Relaxed surfaces of K2Ir2Pt2As3Ga (C2)

Miller indices refer to the conventional cell with roughly a = 5.7 Å, b = 13.6 Å, c = 5.7 Å, beta = 90.2°. A slab's termination, or an adsorbate's site, needn't be the most stable one. Unless it was free, the lattice is the bulk crystal's, which may come from another functional.

A (010) slab (6 As, 2 Ga, 4 Ir, 4 K and 4 Pt atoms), relaxed in r2SCAN with the first 6 atoms held:
20
Lattice="5.674 0 0 0.0321 5.6731 0 0 0 29.192" pbc="T T F"
As 2.853 2.837 12.545
Ga 0 0 12.68
K 2.837 0 14.602
K 0.016 2.837 14.59
As 0 0 16.518
As 2.853 2.837 16.521
K 0 0 8.125
As 2.837 0 9.709
As 0.016 2.837 9.711
Ir 1.431 1.422 11.141
Pt 4.281 1.399 11.147
Pt 1.425 4.274 11.147
Ir 4.275 4.251 11.141
Pt 1.4 1.441 17.946
Ir 4.26 1.415 17.933
Pt 4.306 4.232 17.946
Ir 1.446 4.258 17.933
As 2.837 0 19.341
Ga 0.016 2.837 19.52
K 2.853 2.837 21.064

A (010) slab (6 As, 2 Ga, 4 Ir, 4 K and 4 Pt atoms), relaxed in r2SCAN with the first 8 atoms held:
20
Lattice="5.674 0 0 0.0321 5.6731 0 0 0 27.2639" pbc="T T F"
K 0 0 12.662
K 2.853 2.837 12.674
As 2.837 0 14.593
As 0.016 2.837 14.59
Ir 1.432 1.424 16.014
Pt 4.284 1.399 16.026
Ir 4.275 4.25 16.014
Pt 1.422 4.274 16.026
As 0 0 7.761
As 2.853 2.837 7.76
Pt 1.401 1.445 9.196
Ir 4.265 1.42 9.187
Pt 4.306 4.228 9.196
Ir 1.441 4.253 9.187
As 2.837 0 10.555
Ga 0.016 2.837 10.75
As 2.853 2.837 17.45
Ga 0 0 17.572
K 2.837 0 19.18
K 0.016 2.837 19.183
